Relaxed structures from a DFT study of gaseous RhBr4; name: rhodium tetrabromide

They can include metastable forms and fragments. An ion may have rearranged or come apart. Learned potentials proposed many of the starting structures.

The neutral form of RhBr4 (4 Br and 1 Rh atoms, doublet), relaxed in ωB97X-D3(BJ):
5
pbc="F F F"
Rh -0.202 -0.188 0.118
Br -0.487 1.598 -1.291
Br -0.915 0.684 2.157
Br 2.078 -0.104 0.347
Br -0.474 -1.991 -1.331

The cation of RhBr4 (4 Br and 1 Rh atoms, charge +1, singlet), relaxed in ωB97X-D3(BJ):
5
pbc="F F F"
Rh 0.001 0.001 0.001
Br -0.496 1.702 -1.389
Br -1.062 0.299 1.964
Br 2.225 -0.062 0.348
Br -0.668 -1.94 -0.923

The anion of RhBr4 (4 Br and 1 Rh atoms, charge -1, triplet), relaxed in ωB97X-D3(BJ):
5
pbc="F F F"
Rh 0 -0.001 0
Br -1.212 1.617 -1.285
Br -0.698 0.872 2.117
Br 2.135 -0.742 0.793
Br -0.225 -1.745 -1.626
